Relaxed structures from a DFT study of the aqueous equilibrium [Ga(H2O)6]³⁺ + C3H10N2 ⇌ [Ga(C3H10N2)(H2O)4]³⁺ + 2 H2O; ligand, in any protonation state: 1,3-diaminopropane

They can include metastable forms and fragments. Learned potentials proposed many of the starting structures.

A dissolved species (3 C, 1 Ga, 18 H, 2 N and 4 O atoms, charge +3, singlet), relaxed in B3LYP-D4 in a continuum of water:
28
pbc="F F F"
Ga -0.741 0.205 0.274
N -0.049 -1.469 -0.634
C 1.426 -1.707 -0.61
C 2.207 -0.532 -1.184
C 2.168 0.739 -0.346
N 0.81 1.366 -0.325
H -0.528 -2.277 -0.221
H -0.365 -1.444 -1.611
H 1.714 -1.891 0.434
H 1.634 -2.62 -1.186
H 3.26 -0.842 -1.266
H 1.864 -0.318 -2.212
H 2.876 1.479 -0.744
H 2.447 0.525 0.695
H 0.844 2.206 0.263
H 0.586 1.707 -1.267
O 0.148 -0.257 2.043
O -1.856 0.738 -1.36
O -1.538 1.817 1.276
O -2.384 -0.854 0.91
H 0.139 -1.185 2.337
H -0.115 0.282 2.81
H -2.483 1.471 -1.224
H -2.353 0.037 -1.819
H -1.582 2.675 0.816
H -2.417 1.677 1.67
H -3.252 -0.531 0.611
H -2.459 -0.997 1.871

A dissolved species (3 C, 1 Ga, 20 H, 2 N and 5 O atoms, charge +3, singlet), relaxed in B3LYP-D4 in a continuum of water:
31
pbc="F F F"
Ga -0.039 1.131 0.64
N -0.914 0.719 -1.148
C -0.311 -0.309 -2.047
C -0.665 -1.751 -1.63
C 0.534 -2.674 -1.448
N 1.209 -2.456 -0.133
H -0.92 1.616 -1.647
H -1.905 0.497 -0.999
H 0.774 -0.146 -2.051
H -0.673 -0.115 -3.065
H -1.307 -2.199 -2.402
H -1.264 -1.749 -0.705
H 0.225 -3.727 -1.482
H 1.288 -2.512 -2.231
H 2.092 -2.976 -0.078
H 0.616 -2.787 0.639
O -1.711 2.306 1.014
O 0.507 1.888 2.512
O -1.034 -0.366 1.638
O 1.545 0.169 0.404
O 0.759 2.875 -0.121
H 1.411 -1.425 0.059
H -2.585 1.882 0.959
H -1.682 2.751 1.879
H 0.494 1.241 3.238
H 1.385 2.308 2.541
H -0.458 -1.04 2.04
H -1.662 -0.093 2.329
H 2.153 0.285 1.149
H 0.41 3.723 0.207
H 1.728 2.933 -0.063

A dissolved species (3 C, 1 Ga, 18 H, 2 N and 4 O atoms, charge +3, singlet), relaxed in B3LYP-D4 in a continuum of water:
28
pbc="F F F"
Ga 1.88 0.86 1.133
N 0.628 0.933 -0.405
C -0.357 -0.184 -0.485
C -1.233 -0.062 -1.729
C -2.234 -1.196 -1.894
N -3.355 -1.121 -0.901
H 1.186 0.963 -1.268
H 0.128 1.831 -0.368
H -0.948 -0.158 0.441
H 0.207 -1.127 -0.5
H -1.762 0.906 -1.726
H -0.587 -0.072 -2.622
H -1.762 -2.18 -1.766
H -2.699 -1.156 -2.886
H -4.046 -1.867 -1.066
H -3.032 -1.223 0.071
O 1.571 -0.71 2.279
O 3.14 2.095 1.548
O 3.13 -0.349 0.013
O 0.56 1.798 2.401
H 1.674 -1.597 1.891
H 3.968 1.962 1.062
H -0.389 1.589 2.338
H 3.995 -0.548 0.413
H 0.63 2.768 2.43
H -3.856 -0.223 -0.965
H 2.774 -1.199 -0.301
H 0.79 -0.73 2.862

A dissolved species (3 C, 1 Ga, 18 H, 2 N and 4 O atoms, charge +3, singlet), relaxed in B3LYP-D4 in a continuum of water:
28
pbc="F F F"
Ga 0.432 0.653 0.236
N 1.04 -1.156 -0.445
C 0.046 -1.972 -1.208
C -1.244 -2.192 -0.427
C -2.095 -0.945 -0.228
N -1.445 0.04 0.691
H 1.876 -1.029 -1.027
H 1.358 -1.697 0.368
H -0.158 -1.445 -2.15
H 0.513 -2.937 -1.451
H -1.849 -2.921 -0.987
H -1.02 -2.657 0.549
H -2.267 -0.436 -1.187
H -3.073 -1.213 0.196
H -1.417 -0.359 1.637
H -2.043 0.87 0.771
O 1.108 0.225 2.125
O 2.292 1.406 -0.216
O -0.037 2.52 0.955
O -0.11 1.293 -1.617
H 0.594 0.571 2.877
H 2.038 0.45 2.306
H 3.069 0.923 0.12
H 2.44 2.343 0.002
H -0.149 3.225 0.292
H 0.546 2.88 1.646
H 0.533 1.852 -2.088
H -0.982 1.709 -1.737

A dissolved species with 12 outer waters (3 C, 1 Ga, 42 H, 2 N and 16 O atoms, charge +3, singlet), relaxed in B3LYP-D4 in a continuum of water:
64
pbc="F F F"
Ga 0.482 0.208 -0.49
N 1.267 -1.48 -1.361
C 2.749 -1.597 -1.447
C 3.377 -0.423 -2.188
C 3.297 0.911 -1.456
N 1.901 1.421 -1.353
H 0.903 -2.297 -0.855
H 0.882 -1.561 -2.307
H 3.139 -1.657 -0.422
H 2.995 -2.54 -1.957
H 4.442 -0.655 -2.344
H 2.927 -0.33 -3.192
H 3.904 1.664 -1.98
H 3.692 0.811 -0.436
H 1.919 2.3 -0.826
H 1.572 1.684 -2.289
O 1.653 -0.023 1.127
O -0.838 0.388 -2.052
O -0.327 1.908 0.302
O -0.93 -0.877 0.461
H 1.504 -0.817 1.722
H 1.701 0.785 1.706
H -1.656 0.908 -1.81
H -1.195 -0.503 -2.346
H -0.395 2.675 -0.35
H -1.225 1.831 0.725
H -1.855 -0.899 0.077
H -1.016 -0.691 1.437
O -3.439 -1.041 -0.395
H -3.572 -0.165 -0.819
H -3.775 -0.939 0.522
O -2.818 1.952 1.283
H -3.224 1.162 1.718
H -3.027 2.715 1.842
O 3.272 -3.104 4.175
H 3.126 -3.059 5.133
H 4.099 -2.616 4.032
O -0.392 3.877 -1.443
H -0.258 3.455 -2.327
H -1.256 4.313 -1.494
O -3.157 1.542 -1.386
H -3.643 2.173 -1.937
H -3.145 1.904 -0.47
O 1.574 2.357 2.339
H 1.233 2.426 3.244
H 0.798 2.496 1.758
O -1.849 -2.009 -2.555
H -2.54 -1.967 -1.865
H -2.328 -2.142 -3.388
O 0.056 -3.52 0.631
H -0.507 -4.309 0.649
H -0.555 -2.758 0.571
O -3.728 -0.423 2.312
H -2.894 -0.68 2.76
H -4.429 -0.503 2.975
O -1.051 -0.62 3.119
H -0.246 -1.187 3.202
H -0.785 0.258 3.433
O 0.126 2.423 -3.717
H -0.227 2.624 -4.596
H -0.319 1.6 -3.426
O 1.192 -2.102 2.701
H 1.935 -2.47 3.237
H 0.886 -2.808 2.088

A dissolved species with 12 outer waters (3 C, 1 Ga, 44 H, 2 N and 17 O atoms, charge +3, singlet), relaxed in B3LYP-D4 in a continuum of water:
67
pbc="F F F"
Ga -0.055 0.629 -0.652
N -0.915 0.448 -2.523
C -0.301 -0.457 -3.528
C -0.615 -1.937 -3.244
C 0.587 -2.857 -3.416
N 1.515 -2.733 -2.255
H -0.923 1.4 -2.901
H -1.904 0.203 -2.397
H 0.781 -0.266 -3.522
H -0.668 -0.18 -4.526
H -1.411 -2.282 -3.92
H -1.009 -2.053 -2.223
H 0.277 -3.909 -3.478
H 1.153 -2.611 -4.325
H 2.424 -3.168 -2.446
H 1.116 -3.176 -1.403
O -1.725 1.687 -0.161
O 0.637 1.183 1.175
O -0.982 -0.995 0.064
O 1.586 -0.251 -1.109
O 0.662 2.499 -1.317
H 1.665 -1.728 -1.963
H -2.567 1.247 -0.475
H -1.852 1.869 0.809
H 0.51 0.51 1.91
H 1.608 1.412 1.164
H -0.471 -1.848 0.145
H -1.511 -0.876 0.907
H 2.03 -0.527 -0.292
H 0.561 3.208 -0.662
H 1.629 2.454 -1.543
O 0.365 -3.296 0.282
H 1.012 -3.117 1.013
H -0.167 -4.054 0.568
O -2.254 2.06 2.437
H -1.565 2.417 3.017
H -3.066 2.605 2.594
O 2.065 -2.497 2.212
H 2.802 -1.945 1.831
H 2.483 -3.118 2.826
O 3.998 -0.93 1.197
H 4.316 -1.153 0.309
H 3.777 0.034 1.162
O -4.562 3.462 2.732
H -4.834 3.624 3.649
H -4.525 4.344 2.328
O -4.78 -1.251 0.898
H -5.627 -0.977 1.285
H -4.906 -2.181 0.651
O 3.184 1.759 -1.744
H 3.681 1.745 -2.575
H 2.714 0.88 -1.656
O -3.812 0.376 -1.138
H -4.214 -0.206 -0.451
H -4.541 0.919 -1.476
O 3.262 1.7 1.036
H 3.704 2.39 1.589
H 3.441 1.919 0.098
O 0.321 -0.578 3.134
H 0.906 -1.329 2.876
H -0.592 -0.895 3.001
O 4.483 3.528 2.671
H 5.322 3.87 2.324
H 3.952 4.321 2.847
O -2.421 -0.686 2.266
H -2.444 0.291 2.401
H -3.306 -0.924 1.911
